Relaxed structures from a DFT study of interstitial H in amorphous In-Zn oxide (In:Zn = 5:1)

They can include metastable forms and reference structures, such as a clean host or a free molecule. Learned potentials proposed many of the starting structures, and made any amorphous part.

A periodic cell (HIn60O102Zn12, charge +1), relaxed in r2SCAN:
175
Lattice="13.2382 0 0 0 13.2382 0 0 0 13.2382" pbc="T T T"
O 7.381 2.037 0.198
In 13.1 12.159 0.229
In 11.152 1.7 0.315
Zn 7.167 8.176 0.454
O 12.533 8.428 0.542
Zn 7.941 0.172 0.586
O 5.854 6.668 0.582
In 9.454 10.579 0.565
In 5.371 1.887 0.724
In 5.67 11.018 0.741
In 2.423 10.287 0.759
O 2.557 5.972 1.01
O 10.641 6.173 1.024
In 3.958 7.541 1.031
O 10.28 3.436 1.063
O 11.271 11.406 1.087
O 1.343 3.334 1.204
O 6.049 13.026 1.254
In 3.308 4.171 1.386
In 0.694 7.043 1.44
O 12.485 0.688 1.593
O 9.518 0.764 1.607
O 2.12 8.478 1.601
In 1.412 1.34 1.671
O 4.466 9.639 1.662
O 7.66 10.797 1.699
O 7.908 4.731 1.757
O 0.83 11.093 1.842
O 3.644 2.128 1.959
In 8.415 2.692 2.184
Zn 9.704 7.298 2.243
O 10.09 9.212 2.177
In 12.194 9.719 2.166
O 7.786 7.778 2.296
O 13.125 5.489 2.442
In 11.202 4.617 2.562
In 6.493 6.023 2.584
In 10.983 12.839 2.731
O 6.416 2.06 2.837
O 4.798 7.336 3.067
O 4.568 4.69 3.164
In 8.281 9.638 3.337
In 6.078 13.205 3.339
O 1.576 0.336 3.427
O 12.87 8.2 3.521
O 12.484 3.266 3.684
O 12.171 11.342 3.667
O 9.706 3.413 3.765
O 10.248 6.164 3.777
In 4.57 9.363 3.771
In 4.433 2.726 3.874
In 1.077 11.541 3.93
In 0.771 4.601 4.112
O 5.017 11.446 4.143
O 2.577 9.932 4.22
O 10.226 0.526 4.392
O 9.497 10.931 4.423
O 4.539 0.783 4.583
O 1.964 6.405 4.631
O 6.673 9.388 4.628
O 2.317 3.209 4.728
In 4.041 6.173 4.656
Zn 11.706 7.052 4.749
O 6.867 5.86 4.792
In 1.255 8.469 4.819
In 11.177 2.27 4.897
In 8.903 4.967 4.956
O 7.203 13.056 5.111
In 1.45 1.25 5.324
In 11.341 10.266 5.301
Zn 3.708 12.365 5.352
O 0.202 10.146 5.636
O 12.881 5.681 5.687
Zn 6.565 7.68 5.665
O 4.508 8.025 5.653
O 1.868 12.36 5.749
In 9.238 12.551 5.731
O 12.717 1.13 5.804
O 5.062 3.101 5.934
O 10.857 8.37 5.88
In 6.318 11.11 5.873
O 7.928 3.342 5.959
In 5.826 1.123 6.281
Zn 6.401 4.465 6.306
O 9.931 5.448 6.687
O 3.674 5.509 6.717
In 3.195 3.428 6.924
In 1.548 6.015 6.859
O 11.162 11.741 6.855
O 4.976 12.481 6.92
O 2.806 1.417 6.993
O 10.952 2.838 6.963
O 7.824 7.897 7.03
O 1.579 8.091 7.011
O 8.058 11.281 7.093
O 1.121 4.015 7.323
In 11.843 4.739 7.289
In 0.818 11.235 7.282
O 9.55 0.612 7.433
In 3.636 8.785 7.433
In 9.822 7.386 7.459
O 5.479 9.886 7.511
In 11.767 0.744 7.633
In 8.852 2.623 7.616
O 6.928 1.328 7.98
O 6.465 5.191 8.046
O 11.846 6.793 8.25
O 2.628 10.581 8.24
O 0.346 13.035 8.225
In 7.497 9.505 8.269
In 10.963 10.684 8.637
In 8.068 12.823 8.632
In 2.268 0.545 8.771
In 4.639 5.706 8.821
In 0.173 8.011 8.801
O 9.659 9.119 8.774
O 12.936 10.075 8.767
In 4.72 11.455 8.838
O 3.508 3.927 9.086
O 4.057 7.659 9.109
O 1.415 6.2 9.2
In 1.224 4.06 9.448
O 12.29 4.286 9.355
O 8.948 3.413 9.542
O 9.305 6.448 9.492
O 6.76 11.395 9.517
Zn 5.821 1.232 9.64
O 4.206 0.133 9.669
O 11.509 1.23 9.706
In 7.657 5.195 9.738
O 9.641 11.803 9.729
Zn 11.281 6.036 10.027
O 1.556 2.052 10.07
O 7.236 8.758 10.213
O 5.917 2.985 10.413
In 2.034 10.402 10.416
O 7.777 0.632 10.464
O 4.133 10.294 10.519
O 1.694 12.52 10.471
In 10.946 3.184 10.558
O 1.13 8.516 10.614
O 5.803 6.151 10.657
In 9.404 8.137 10.73
In 5.176 8.398 10.842
In 0.059 0.881 10.969
In 9.925 0.026 11.121
In 3.955 3.235 11.142
O 11.541 7.841 11.061
In 7.672 10.709 11.241
In 2.075 6.696 11.261
In 7.76 2.506 11.394
O 2.174 4.488 11.424
O 10.799 5.028 11.678
O 7.727 4.585 11.848
O 9.809 1.969 11.911
O 9.428 9.769 11.94
In 3.147 13.056 11.882
H 7.741 6.695 11.973
Zn 12.964 8.998 11.971
O 12.559 2.655 12.096
O 3.621 7.767 12.137
O 11.816 13.116 12.099
O 4.239 1.461 12.226
Zn 5.928 5.295 12.441
O 0.916 10.571 12.352
O 8.441 7.122 12.49
O 8.611 12.178 12.542
O 0.343 6.213 12.569
O 6.371 9.615 12.587
Zn 11.641 6.754 12.724
In 0.532 4.174 12.783
O 1.366 0.402 12.997
O 4.746 3.91 13.098
In 9.237 5.017 13.219
O 3.765 11.635 13.207

A periodic cell (HIn60O102Zn12, charge +1), relaxed in HSE06:
175
Lattice="13.2382 0 0 0 13.2382 0 0 0 13.2382" pbc="T T T"
O 7.361 2.021 0.186
In 13.085 12.159 0.215
In 11.134 1.715 0.311
Zn 7.166 8.161 0.446
Zn 7.933 0.166 0.6
O 5.847 6.666 0.597
O 12.544 8.408 0.56
In 9.451 10.587 0.558
In 5.364 1.88 0.723
In 2.41 10.316 0.76
In 5.656 11.011 0.756
O 10.627 6.157 1.027
In 3.956 7.539 1.019
O 10.272 3.438 1.074
O 2.577 5.965 1.112
O 11.266 11.405 1.08
O 1.365 3.319 1.18
O 6.033 13.01 1.273
In 3.323 4.161 1.401
In 0.706 7.021 1.446
O 2.112 8.473 1.464
O 12.462 0.699 1.574
O 9.515 0.77 1.609
In 1.382 1.343 1.679
O 7.888 4.729 1.743
O 4.448 9.649 1.673
O 7.666 10.798 1.688
O 0.819 11.104 1.833
O 3.665 2.14 1.974
In 8.405 2.704 2.185
Zn 9.706 7.299 2.246
O 10.086 9.219 2.163
In 12.187 9.71 2.161
O 7.789 7.784 2.299
O 13.122 5.498 2.476
In 11.198 4.621 2.568
In 6.499 6.036 2.592
In 10.995 12.848 2.718
O 6.429 2.046 2.832
O 4.798 7.344 3.069
O 4.574 4.689 3.197
In 8.277 9.65 3.323
In 6.069 13.208 3.345
O 1.536 0.347 3.428
O 12.869 8.221 3.54
O 12.459 3.29 3.709
O 12.166 11.332 3.651
O 9.689 3.416 3.767
O 10.254 6.16 3.779
In 4.56 9.369 3.774
In 4.441 2.729 3.886
In 1.069 11.536 3.921
In 0.754 4.605 4.144
O 2.549 9.908 4.168
O 5.012 11.444 4.159
O 10.259 0.508 4.393
O 9.488 10.908 4.441
O 4.553 0.791 4.585
In 4.023 6.192 4.645
O 6.674 9.403 4.616
O 2.299 3.203 4.73
O 1.956 6.414 4.652
O 6.897 5.867 4.789
Zn 11.701 7.053 4.766
In 1.243 8.476 4.839
In 11.16 2.273 4.904
In 8.918 4.971 4.967
O 7.207 13.047 5.1
In 1.437 1.248 5.33
In 11.348 10.27 5.293
Zn 3.712 12.383 5.367
O 0.207 10.162 5.636
O 12.893 5.682 5.722
Zn 6.584 7.693 5.652
O 4.502 8.038 5.65
O 1.865 12.356 5.725
In 9.244 12.543 5.721
O 12.716 1.177 5.832
O 5.071 3.074 5.947
O 10.882 8.388 5.902
In 6.32 11.109 5.874
O 7.954 3.363 5.983
In 5.844 1.104 6.279
Zn 6.408 4.456 6.304
O 3.692 5.492 6.697
O 9.947 5.505 6.671
O 11.146 11.73 6.839
O 10.936 2.873 6.949
In 3.204 3.417 6.921
In 1.576 6.014 6.864
O 4.987 12.479 6.92
O 2.774 1.419 7
O 7.832 7.931 7.032
O 1.591 8.082 7.016
O 8.046 11.294 7.097
O 1.165 4.03 7.332
In 11.82 4.767 7.302
In 0.832 11.233 7.278
O 9.565 0.616 7.411
In 3.652 8.784 7.439
In 9.824 7.419 7.465
O 5.483 9.898 7.517
In 11.773 0.751 7.636
In 8.859 2.61 7.622
O 6.944 1.303 7.97
O 6.484 5.166 8.056
O 2.628 10.571 8.235
O 0.351 13.022 8.214
O 11.844 6.818 8.273
In 7.496 9.519 8.277
In 10.97 10.684 8.616
In 8.101 12.818 8.633
O 12.929 10.066 8.736
In 2.26 0.548 8.78
In 4.665 5.676 8.814
In 0.187 8.018 8.786
O 9.653 9.14 8.79
In 4.731 11.453 8.844
O 3.524 3.922 9.091
O 4.09 7.624 9.07
O 1.409 6.203 9.21
O 12.291 4.295 9.347
In 1.227 4.06 9.437
O 8.954 3.42 9.531
O 9.296 6.474 9.5
O 6.773 11.415 9.531
Zn 5.831 1.213 9.625
O 4.201 0.121 9.651
O 11.53 1.264 9.687
In 7.679 5.199 9.739
O 9.703 11.847 9.7
Zn 11.274 6.051 10.039
O 1.525 2.05 10.056
O 7.209 8.772 10.21
O 7.817 0.644 10.446
O 5.912 2.942 10.439
In 2.038 10.409 10.416
In 10.946 3.19 10.549
O 4.127 10.249 10.484
O 1.7 12.524 10.48
O 5.828 6.13 10.644
O 1.13 8.525 10.605
In 9.405 8.153 10.736
In 5.163 8.361 10.81
In 0.034 0.893 10.954
In 9.908 0.016 11.141
O 11.522 7.84 11.1
In 3.964 3.236 11.15
In 2.055 6.69 11.246
In 7.621 10.695 11.264
In 7.763 2.5 11.394
O 2.174 4.476 11.407
O 10.788 5.015 11.674
O 7.739 4.573 11.844
O 9.816 1.966 11.901
O 9.378 9.775 11.944
In 3.114 13.069 11.91
H 7.752 6.687 11.955
Zn 12.974 8.989 11.988
O 12.554 2.655 12.1
O 3.648 7.672 12.105
O 11.816 13.116 12.079
O 4.199 1.468 12.244
O 0.907 10.582 12.343
Zn 5.935 5.294 12.447
O 8.438 7.119 12.477
O 8.591 12.176 12.536
O 0.363 6.182 12.587
O 6.352 9.62 12.606
Zn 11.65 6.734 12.74
In 0.558 4.144 12.763
O 1.355 0.39 13.028
O 4.737 3.91 13.097
In 9.237 5.008 13.218
O 3.764 11.617 13.175

A periodic cell (HIn60O102Zn12, charge -1), relaxed in r2SCAN:
175
Lattice="13.2382 0 0 0 13.2382 0 0 0 13.2382" pbc="T T T"
O 3.797 11.659 0.019
O 7.376 2.028 0.2
In 13.104 12.139 0.219
In 11.146 1.716 0.312
Zn 7.258 8.051 0.301
O 12.543 8.547 0.449
In 9.442 10.545 0.547
Zn 7.948 0.168 0.612
O 5.83 6.672 0.584
In 5.361 1.883 0.706
In 2.431 10.282 0.765
In 5.705 10.999 0.759
O 10.253 3.459 1.028
O 2.539 5.985 0.968
O 10.743 6.163 1.042
In 3.949 7.545 1.026
O 11.253 11.416 1.084
O 1.352 3.332 1.188
O 6.049 13.031 1.253
In 3.31 4.189 1.357
In 0.651 7.09 1.412
O 12.485 0.699 1.601
O 9.522 0.785 1.622
In 1.406 1.342 1.664
O 2.119 8.48 1.654
O 4.468 9.635 1.659
O 7.692 10.867 1.75
O 7.917 4.771 1.751
O 3.64 2.137 1.946
O 0.821 11.092 1.859
In 8.411 2.736 2.141
Zn 9.68 7.279 2.162
O 10.087 9.204 2.166
In 12.173 9.728 2.168
O 7.783 7.794 2.289
O 13.154 5.464 2.391
In 11.205 4.615 2.538
In 6.505 6.061 2.573
In 10.987 12.847 2.724
O 6.418 2.075 2.832
O 4.553 4.686 3.15
O 4.791 7.331 3.059
In 8.297 9.627 3.339
In 6.104 13.215 3.331
O 1.562 0.343 3.425
O 12.893 8.158 3.45
O 12.475 3.255 3.675
O 10.241 6.169 3.746
O 12.123 11.334 3.693
O 9.704 3.409 3.753
In 4.587 9.355 3.76
In 4.437 2.725 3.858
In 1.049 11.541 3.925
In 0.778 4.588 4.068
O 5.038 11.447 4.116
O 2.611 9.94 4.236
O 10.233 0.491 4.417
O 9.488 10.867 4.522
O 4.541 0.78 4.564
In 4.063 6.159 4.65
O 1.982 6.385 4.592
O 6.67 9.384 4.616
O 2.31 3.197 4.721
Zn 11.7 7.049 4.72
O 6.854 5.864 4.793
In 1.277 8.455 4.754
In 11.166 2.259 4.898
In 8.909 4.981 4.939
O 7.203 13.062 5.111
In 1.439 1.246 5.332
Zn 3.712 12.346 5.303
In 11.349 10.296 5.434
O 12.888 5.662 5.65
O 4.536 8.003 5.644
O 0.231 10.147 5.561
Zn 6.584 7.684 5.677
O 1.881 12.361 5.723
O 12.703 1.103 5.807
In 9.226 12.531 5.759
O 5.063 3.098 5.925
O 10.916 8.354 5.89
In 6.312 11.098 5.867
O 7.932 3.366 5.952
In 5.8 1.107 6.283
Zn 6.402 4.467 6.323
O 3.675 5.497 6.702
O 9.95 5.481 6.654
In 1.548 5.998 6.805
O 10.944 2.838 6.946
In 3.198 3.422 6.926
O 1.614 8.065 6.945
O 4.954 12.463 6.898
O 2.812 1.413 6.988
O 7.874 7.937 7.001
O 8.021 11.307 7.099
O 11.17 11.684 7.061
In 0.863 11.205 7.241
O 1.128 4.017 7.317
In 11.84 4.733 7.274
O 9.534 0.617 7.425
In 3.653 8.78 7.403
In 9.861 7.41 7.489
O 5.503 9.87 7.5
In 11.757 0.627 7.634
In 8.854 2.63 7.602
O 6.909 1.336 7.971
O 6.444 5.206 8.055
O 11.87 6.747 8.247
O 2.67 10.571 8.221
O 0.392 13.005 8.187
In 7.554 9.521 8.275
O 13.039 9.968 8.572
In 8.05 12.84 8.642
In 2.271 0.539 8.774
In 4.605 5.711 8.827
In 0.218 7.955 8.774
O 9.678 9.117 8.834
In 4.71 11.43 8.829
In 11.101 10.62 9.018
O 3.491 3.922 9.081
O 4.051 7.676 9.091
O 1.453 6.204 9.204
O 12.296 4.249 9.333
O 8.935 3.39 9.53
In 1.219 4.067 9.451
O 9.278 6.417 9.451
O 6.736 11.395 9.508
O 4.201 0.113 9.659
Zn 5.809 1.216 9.661
O 11.529 1.182 9.699
O 9.556 11.818 9.747
In 7.625 5.206 9.774
Zn 11.252 6.016 10.035
O 1.55 2.052 10.057
O 7.192 8.751 10.196
O 5.894 2.979 10.407
In 2.017 10.378 10.421
O 7.687 0.617 10.483
In 10.937 3.151 10.534
O 4.117 10.297 10.533
O 1.69 12.515 10.468
O 1.039 8.534 10.637
O 5.727 6.127 10.652
In 9.28 8.026 10.825
In 5.161 8.388 10.84
H 11.881 10.527 10.866
In 0.071 0.887 10.991
O 11.452 7.768 11.031
In 3.953 3.265 11.154
In 7.663 10.721 11.223
In 9.934 13.221 11.155
In 2.009 6.737 11.31
In 7.755 2.49 11.389
O 2.147 4.502 11.434
O 10.802 4.961 11.648
O 7.72 4.539 11.83
Zn 12.689 9.273 11.792
O 9.799 1.928 11.89
O 9.392 9.777 11.91
In 3.147 13.023 11.89
O 12.563 2.654 12.099
O 3.583 7.813 12.14
O 11.815 13.165 12.148
O 4.202 1.467 12.221
Zn 6.005 5.329 12.444
O 1.023 10.617 12.386
O 0.304 6.227 12.587
O 8.609 7.098 12.596
O 6.395 9.613 12.595
O 8.601 12.179 12.561
Zn 11.625 6.878 12.736
In 0.491 4.198 12.8
O 1.364 0.402 12.997
O 4.77 3.924 13.093
In 9.239 5.132 13.155

A periodic cell (HIn60O102Zn12, charge -1), relaxed in HSE06:
175
Lattice="13.2382 0 0 0 13.2382 0 0 0 13.2382" pbc="T T T"
O 7.359 2.012 0.191
In 13.091 12.141 0.205
In 11.127 1.73 0.302
Zn 7.255 8.042 0.304
O 12.557 8.527 0.468
In 9.443 10.554 0.54
Zn 7.937 0.158 0.63
O 5.825 6.67 0.595
In 5.356 1.882 0.708
In 2.416 10.303 0.77
In 5.692 10.992 0.773
O 10.243 3.459 1.034
O 10.728 6.146 1.041
In 3.949 7.543 1.015
O 2.558 5.977 1.052
O 11.253 11.416 1.076
O 1.367 3.322 1.169
O 6.03 13.015 1.271
In 3.323 4.18 1.374
In 0.667 7.069 1.426
O 12.458 0.714 1.583
O 9.52 0.786 1.618
O 2.12 8.476 1.557
In 1.365 1.351 1.681
O 7.893 4.77 1.733
O 4.456 9.642 1.671
O 7.702 10.867 1.738
O 0.813 11.106 1.853
O 3.657 2.148 1.961
In 8.4 2.748 2.136
Zn 9.687 7.282 2.168
O 10.086 9.214 2.154
In 12.171 9.721 2.163
O 7.79 7.801 2.297
O 13.147 5.474 2.428
In 11.198 4.614 2.54
In 6.514 6.076 2.58
In 10.997 12.855 2.711
O 6.424 2.063 2.824
O 4.795 7.337 3.061
O 4.551 4.684 3.182
In 8.299 9.643 3.328
In 6.086 13.218 3.336
O 1.513 0.357 3.434
O 12.899 8.175 3.464
O 12.45 3.274 3.697
O 9.686 3.411 3.75
O 10.249 6.162 3.745
O 12.119 11.327 3.679
In 4.579 9.36 3.763
In 4.437 2.727 3.87
In 1.043 11.537 3.919
In 0.757 4.591 4.102
O 5.03 11.445 4.134
O 2.586 9.918 4.192
O 10.268 0.478 4.416
O 9.485 10.857 4.535
O 4.551 0.788 4.567
In 4.044 6.179 4.638
O 1.973 6.394 4.61
O 6.674 9.401 4.603
O 2.287 3.19 4.725
Zn 11.691 7.053 4.736
O 6.884 5.872 4.788
In 1.264 8.461 4.777
In 11.149 2.266 4.91
In 8.923 4.982 4.949
O 7.203 13.057 5.094
In 1.42 1.243 5.345
Zn 3.715 12.365 5.323
In 11.355 10.308 5.432
O 4.531 8.017 5.64
O 0.235 10.162 5.561
O 12.898 5.666 5.684
Zn 6.603 7.697 5.662
O 1.875 12.356 5.705
In 9.223 12.533 5.743
O 12.697 1.154 5.853
O 5.069 3.071 5.937
O 10.928 8.378 5.901
In 6.315 11.098 5.868
O 7.952 3.385 5.971
In 5.821 1.093 6.279
Zn 6.405 4.462 6.316
O 9.959 5.55 6.631
O 3.694 5.48 6.68
In 1.576 5.996 6.807
O 10.91 2.9 6.917
In 3.206 3.41 6.923
O 4.969 12.464 6.897
O 2.778 1.415 6.998
O 7.873 7.971 7.008
O 1.628 8.055 6.952
O 8.013 11.322 7.097
O 11.172 11.683 7.055
In 0.881 11.193 7.241
O 1.174 4.033 7.326
In 11.809 4.77 7.283
O 9.55 0.622 7.396
In 3.67 8.777 7.409
In 9.857 7.449 7.493
O 5.506 9.883 7.505
In 11.765 0.591 7.638
In 8.861 2.62 7.603
O 6.929 1.311 7.958
O 6.464 5.174 8.066
O 2.676 10.559 8.219
O 0.41 12.98 8.186
O 11.861 6.775 8.266
In 7.552 9.536 8.286
O 13.026 9.953 8.537
In 8.085 12.836 8.638
In 2.271 0.539 8.787
In 4.634 5.677 8.819
In 0.228 7.96 8.76
In 4.726 11.428 8.834
O 9.666 9.136 8.851
In 11.11 10.612 9.012
O 3.505 3.916 9.084
O 4.08 7.634 9.051
O 1.439 6.206 9.221
O 12.297 4.26 9.32
In 1.221 4.065 9.438
O 8.942 3.394 9.516
O 9.268 6.442 9.455
O 6.758 11.405 9.519
O 4.203 0.1 9.635
Zn 5.825 1.195 9.646
O 11.558 1.216 9.67
O 9.624 11.871 9.714
In 7.646 5.209 9.776
O 1.527 2.049 10.048
Zn 11.242 6.029 10.043
O 7.169 8.759 10.198
O 5.886 2.937 10.431
In 2.037 10.386 10.434
O 7.723 0.627 10.464
In 10.937 3.154 10.515
O 4.124 10.247 10.499
O 1.703 12.521 10.487
O 5.748 6.108 10.638
O 1.051 8.547 10.621
In 9.279 8.034 10.836
In 5.149 8.342 10.804
H 11.878 10.522 10.851
In 0.045 0.9 10.971
O 11.436 7.762 11.065
In 3.961 3.262 11.161
In 7.614 10.699 11.246
In 9.91 13.21 11.18
In 1.991 6.733 11.292
In 7.756 2.484 11.388
O 2.151 4.49 11.416
O 10.785 4.945 11.635
O 7.726 4.525 11.821
Zn 12.702 9.254 11.797
O 9.808 1.924 11.875
O 9.352 9.782 11.914
In 3.108 13.043 11.935
O 12.559 2.655 12.099
O 3.603 7.731 12.11
O 11.815 13.165 12.127
O 4.172 1.47 12.239
Zn 6.01 5.325 12.447
O 1.019 10.626 12.384
O 0.33 6.197 12.604
O 8.6 7.09 12.586
O 6.383 9.619 12.619
O 8.579 12.174 12.556
In 0.523 4.17 12.776
Zn 11.644 6.86 12.756
O 1.349 0.397 13.034
O 4.759 3.921 13.094
In 9.236 5.132 13.145
O 3.792 11.634 13.227

A periodic cell (HIn60O102Zn12, charge +1), relaxed in r2SCAN:
175
Lattice="13.2382 0 0 0 13.2382 0 0 0 13.2382" pbc="T T T"
O 7.379 2.109 0.171
In 13.066 12.141 0.218
In 11.12 1.787 0.343
Zn 7.316 8.035 0.396
Zn 7.945 0.273 0.541
O 5.868 6.713 0.56
O 12.558 8.435 0.56
In 5.372 1.921 0.701
In 9.191 10.688 0.713
In 2.418 10.292 0.776
O 2.575 5.972 0.925
In 5.701 11.068 0.854
In 3.968 7.545 0.994
O 10.252 3.518 1.055
O 10.71 6.186 1.101
O 11.165 11.418 1.06
O 1.311 3.356 1.164
O 6.02 13.106 1.162
In 3.296 4.173 1.359
In 0.724 7.004 1.365
O 12.458 0.695 1.529
O 9.515 0.832 1.599
O 2.128 8.462 1.593
O 4.498 9.62 1.636
In 1.391 1.359 1.651
O 7.895 4.798 1.758
O 0.796 11.084 1.825
O 3.631 2.144 1.924
O 9.965 9.256 2.122
In 12.092 9.734 2.137
In 8.414 2.766 2.165
Zn 9.654 7.31 2.224
O 7.609 11.23 2.18
O 7.746 7.807 2.377
O 13.139 5.585 2.538
In 11.209 4.672 2.581
In 6.473 6.054 2.603
In 10.973 12.861 2.696
O 6.47 2.033 2.819
O 4.757 7.32 3.052
O 4.554 4.667 3.151
In 6.278 13.102 3.277
O 1.546 0.334 3.397
In 8.239 9.633 3.437
O 12.144 11.359 3.645
O 12.478 3.269 3.658
O 12.673 8.357 3.682
In 4.489 2.674 3.824
O 9.716 3.443 3.76
O 10.204 6.212 3.813
In 4.561 9.338 3.774
In 1.054 11.534 3.919
In 0.76 4.592 4.149
O 5.051 11.402 4.121
O 2.554 9.905 4.164
O 10.212 0.504 4.38
O 4.649 0.725 4.494
O 9.528 10.798 4.548
In 4.015 6.149 4.638
O 1.939 6.41 4.641
O 2.312 3.18 4.706
O 6.643 9.33 4.713
O 6.836 5.85 4.818
In 1.213 8.467 4.795
In 11.165 2.261 4.871
Zn 11.631 7.055 4.852
In 8.89 4.973 4.964
O 7.258 13 5.136
In 1.442 1.226 5.306
In 11.409 10.194 5.285
Zn 3.735 12.371 5.27
O 4.472 7.998 5.649
O 0.245 10.194 5.642
O 12.856 5.678 5.718
Zn 6.532 7.639 5.746
O 1.899 12.352 5.726
In 9.287 12.49 5.741
O 12.706 1.111 5.781
O 5.062 3.054 5.898
O 7.936 3.309 5.933
In 6.322 11.082 5.896
O 10.89 8.374 6.079
In 5.861 1.085 6.229
Zn 6.396 4.413 6.279
O 9.906 5.44 6.71
O 3.662 5.465 6.683
O 10.949 2.824 6.941
In 3.18 3.388 6.86
In 1.54 6.008 6.869
O 11.181 11.728 6.851
O 4.979 12.459 6.894
O 2.81 1.381 6.967
O 1.542 8.089 6.993
O 8.071 11.237 7.133
O 7.752 7.85 7.156
O 1.126 3.992 7.287
In 11.818 4.732 7.311
In 0.815 11.259 7.307
O 9.555 0.588 7.432
In 3.596 8.792 7.396
O 5.462 9.857 7.544
In 11.767 0.731 7.613
In 8.857 2.611 7.602
In 9.769 7.352 7.553
O 6.931 1.317 7.954
O 6.477 5.128 8.024
O 11.82 6.764 8.311
In 7.462 9.498 8.348
O 2.62 10.569 8.261
O 0.355 13.058 8.258
In 10.885 10.61 8.567
In 8.068 12.821 8.613
In 4.625 5.626 8.738
O 12.878 10.064 8.731
In 2.308 0.543 8.77
In 0.149 8.019 8.773
In 4.705 11.447 8.825
O 9.573 9.08 8.907
O 4.008 7.576 9.007
O 3.5 3.863 9.054
O 1.393 6.176 9.17
O 12.306 4.245 9.347
In 1.23 4.022 9.41
O 8.957 3.391 9.532
O 9.28 6.409 9.522
O 6.744 11.412 9.508
Zn 5.811 1.259 9.589
O 4.24 0.125 9.65
O 11.464 1.218 9.682
In 7.629 5.17 9.75
O 9.607 11.725 9.785
O 1.531 2.02 10.053
Zn 11.299 6.053 10.079
O 5.94 2.988 10.385
O 7.178 8.846 10.392
O 7.825 0.618 10.452
O 4.196 10.206 10.495
In 2.093 10.372 10.459
O 1.765 12.488 10.466
In 10.947 3.189 10.551
O 5.732 6.098 10.595
O 1.132 8.502 10.583
In 5.113 8.25 10.691
In 0.054 0.812 10.899
In 9.292 8.026 10.857
In 9.986 0.067 11.053
In 3.99 3.277 11.137
O 11.507 7.885 11.094
In 2.054 6.668 11.231
In 7.711 10.848 11.223
In 7.782 2.508 11.371
O 2.161 4.474 11.388
H 10.349 10.375 11.556
O 10.856 5.02 11.694
O 7.745 4.579 11.825
O 9.83 1.962 11.915
O 9.627 9.87 11.949
O 11.879 12.924 11.936
In 3.152 13.068 11.926
Zn 12.989 8.982 11.965
O 12.55 2.586 12.074
O 3.616 7.755 12.089
O 4.226 1.494 12.206
Zn 6.016 5.342 12.436
O 0.946 10.541 12.352
O 0.319 6.202 12.541
O 8.697 7.179 12.644
O 8.664 12.24 12.551
In 0.494 4.147 12.71
Zn 11.598 6.821 12.764
O 1.372 0.36 13.019
O 7.09 9.918 13.038
O 4.769 3.955 13.079
In 9.223 5.154 13.194
O 3.811 11.568 13.158
